Relaxed surfaces of Th3La3Si4 (Amm2)

Miller indices refer to the conventional cell with roughly a = 4.4 Å, b = 11.1 Å, c = 11.0 Å. A slab's termination, or an adsorbate's site, needn't be the most stable one. Unless it was free, the lattice is the bulk crystal's, which may come from another functional.

A (010) slab (9 La, 12 Si and 9 Th atoms), relaxed in r2SCAN:
30
Lattice="4.3103 0 0 0 11.1191 0 0 0 32.4166" pbc="T T F"
Th 2.155 10.461 8.102
La 0 7.608 8.742
Si 2.155 1.831 9.524
La 0 3.923 10.309
Si 2.155 6.342 10.628
Si 2.155 8.851 10.592
Th 0 11.095 10.732
Si 2.155 2.048 11.902
La 0 7.566 12.634
Th 2.155 4.81 13.341
Th 2.155 10.381 13.432
La 0 2.074 14.233
Si 2.155 7.533 14.97
Si 2.155 0.802 16.208
Si 2.155 3.366 16.208
Th 0 5.598 16.208
La 0 9.564 16.208
Si 2.155 7.533 17.447
La 0 2.074 18.184
Th 2.155 10.381 18.985
Th 2.155 4.81 19.075
La 0 7.566 19.782
Si 2.155 2.048 20.515
Th 0 11.095 21.685
Si 2.155 6.342 21.789
Si 2.155 8.851 21.825
La 0 3.923 22.108
Si 2.155 1.831 22.893
La 0 7.608 23.675
Th 2.155 10.461 24.314

A (010) slab (9 La, 12 Si and 9 Th atoms), relaxed in r2SCAN with the first 13 atoms held:
30
Lattice="4.3103 0 0 0 11.1191 0 0 0 31.6378" pbc="T T F"
La 0 7.589 12.622
Th 2.155 4.813 13.434
Th 2.155 10.372 13.418
La 0 2.029 14.23
Si 2.155 7.526 14.982
Si 2.155 0.786 16.225
Si 2.155 3.328 16.225
Th 0 5.568 16.225
La 0 9.55 16.225
Si 2.155 7.526 17.467
La 0 2.029 18.22
Th 2.155 4.813 19.015
Th 2.155 10.372 19.032
Th 2.155 10.512 8.095
Th 2.155 4.663 8.185
La 0 7.597 8.64
Si 2.155 1.957 9.493
Si 2.155 6.336 10.567
Si 2.155 8.892 10.562
La 0 3.971 10.656
Th 0 11.11 10.679
Si 2.155 1.979 11.912
La 0 7.564 19.775
Si 2.155 1.988 20.5
Th 0 0.069 21.826
Si 2.155 6.38 21.817
Si 2.155 8.874 21.771
La 0 3.945 22.076
Si 2.155 1.893 22.871
La 0 7.669 23.537

A (011) slab (6 La, 8 Si and 6 Th atoms), relaxed in r2SCAN with the first 8 atoms held:
20
Lattice="4.3103 0 0 0 7.8894 0 0 0 30.2714" pbc="T T F"
Si 2.155 6.371 12.235
Th 2.155 1.508 13.148
Si 2.155 4.58 14.038
La 0 6.871 14.562
La 0 2.92 15.709
Si 2.155 0.612 16.27
Th 2.155 5.491 17.104
Si 2.155 2.375 18.021
La 0 2.599 7.857
Si 2.155 0.645 8.555
Th 2.155 5.606 9.25
Si 2.155 2.446 10.136
Th 0 0.11 10.707
La 0 4.084 11.725
Th 0 0.154 18.551
La 0 4.121 19.56
Si 2.155 6.527 20.121
Th 2.155 1.725 20.997
Si 2.155 4.717 21.726
La 0 6.659 22.393

A (113) slab (12 La, 16 Si and 12 Th atoms), relaxed in r2SCAN with the first 17 atoms held:
40
Lattice="8.9901 0 0 -4.0857 10.9482 0 0 0 25.6651" pbc="T T F"
Si 1.315 10.648 10.775
La 2.342 0.648 10.952
Th 2.548 4.275 11.027
Th 2.785 7.87 11.155
Si 5.204 5.938 11.439
Si -0.232 8.8 11.38
La 5.798 2.784 11.517
Th 8.042 0.099 12.394
Si 6.776 5.234 13.309
La -2.774 8.374 13.271
Si 3.334 2.322 13.501
La 0.275 3.271 13.678
Th 0.481 6.897 13.753
Th 0.718 10.493 13.88
Si 1.787 0.474 14.106
La 3.731 5.406 14.243
Si 3.137 8.561 14.165
Si 2.013 0.068 7.948
La 1.119 3.194 7.861
Si 3.36 7.959 8.177
La 0.357 8.92 8.248
Th 4.404 1.738 8.582
Th 4.899 5.345 8.595
La 7.75 0.115 8.711
Si 1.934 6.161 8.731
Si 7.189 3.176 8.77
Th -3.024 8.546 9.49
La -0.735 5.79 10.406
Si -0.167 2.576 10.552
Th 5.961 2.832 15.582
La 8.324 0.053 16.086
Si 4.765 7.84 16.126
Si 1.32 4.921 16.238
La -1.701 5.81 16.295
Th -1.465 9.45 16.286
Th 2.693 2.109 16.48
Si -0.203 3.081 16.708
Si 5.052 0.189 16.816
La 1.813 8.058 16.924
Th 3.978 5.299 17.497

A (122) slab (12 La, 16 Si and 12 Th atoms), relaxed in r2SCAN with the first 20 atoms held:
40
Lattice="7.8894 0 0 0.054 11.6856 0 0 0 25.7285" pbc="T T F"
Si 1.573 3.7 10.73
Si 7.385 9.482 10.797
La 1.072 0.539 10.992
Th 7.883 6.364 11.012
Th 6.436 3.084 11.403
Th 2.506 8.919 11.412
La 3.903 5.618 11.827
La 5.077 11.451 11.838
Si 3.364 2.483 12.06
Si 5.622 8.3 12.089
Si 1.573 6.88 13.64
Si 7.331 0.976 13.707
La 1.072 3.719 13.902
Th 7.883 9.543 13.922
Th 2.452 0.413 14.322
Th 6.436 6.264 14.313
La 5.023 2.945 14.748
La 3.903 8.797 14.737
Si 3.364 5.663 14.97
Si 5.622 11.48 14.999
Si 1.394 0.543 8.015
Si 7.494 6.336 8.049
La 0.951 9.141 8.108
Th 0.086 3.295 8.259
Th 2.498 5.774 8.7
Th 6.389 0.025 8.835
La 3.776 2.463 8.866
La 5.168 8.312 8.916
Si 3.359 11.009 8.999
Si 5.637 5.154 9.117
Si 1.621 10.062 16.624
Th 7.762 1.012 16.728
Si 7.333 4.144 16.673
La 1.181 6.894 16.822
Th 2.531 3.475 16.97
Th 6.474 9.413 17.065
La 4.887 6.013 17.619
La 3.975 0.217 17.665
Si 5.497 2.909 17.7
Si 3.537 8.848 17.697

A (131) slab (12 La, 16 Si and 12 Th atoms), relaxed in r2SCAN with the first 17 atoms held:
40
Lattice="8.9901 0 0 4.1805 10.9124 0 0 0 25.6867" pbc="T T F"
Si 4.48 2.254 10.718
La 7.559 3.139 10.942
Th 7.366 6.742 11.042
La 7.188 10.343 11.132
Si 6.052 0.357 11.343
Th 4.128 5.233 11.534
Si 4.724 8.342 11.509
Th 1.824 2.597 12.397
Si 3.177 7.66 13.33
La 12.722 10.819 13.289
Si 6.547 4.868 13.452
La 9.625 5.753 13.677
Th 9.432 9.355 13.777
La 5.074 2.044 13.866
Si 8.118 2.971 14.077
Si 2.61 0.043 14.244
Th 6.194 7.847 14.269
La 8.849 5.666 7.831
Si 7.967 2.612 7.928
La 5.417 0.465 8.224
Si 6.578 10.466 8.155
Th 5.396 4.091 8.432
La 4.955 7.809 8.493
Si 8.002 8.615 8.667
Si 2.731 5.578 8.818
Th 2.126 2.573 8.852
Th 8.806 0.193 9.511
La 10.666 8.245 10.429
Si 10.09 5.049 10.578
Th 3.938 5.295 15.601
La 1.532 2.507 16.117
Si 5.19 10.275 16.077
Th 7.155 0.923 16.205
Si 8.58 7.449 16.179
La 11.611 8.337 16.375
La 7.21 4.602 16.586
Si 10.165 5.62 16.68
Th 8.153 10.456 16.816
Si 4.71 2.576 16.863
Th 6.011 7.895 17.593
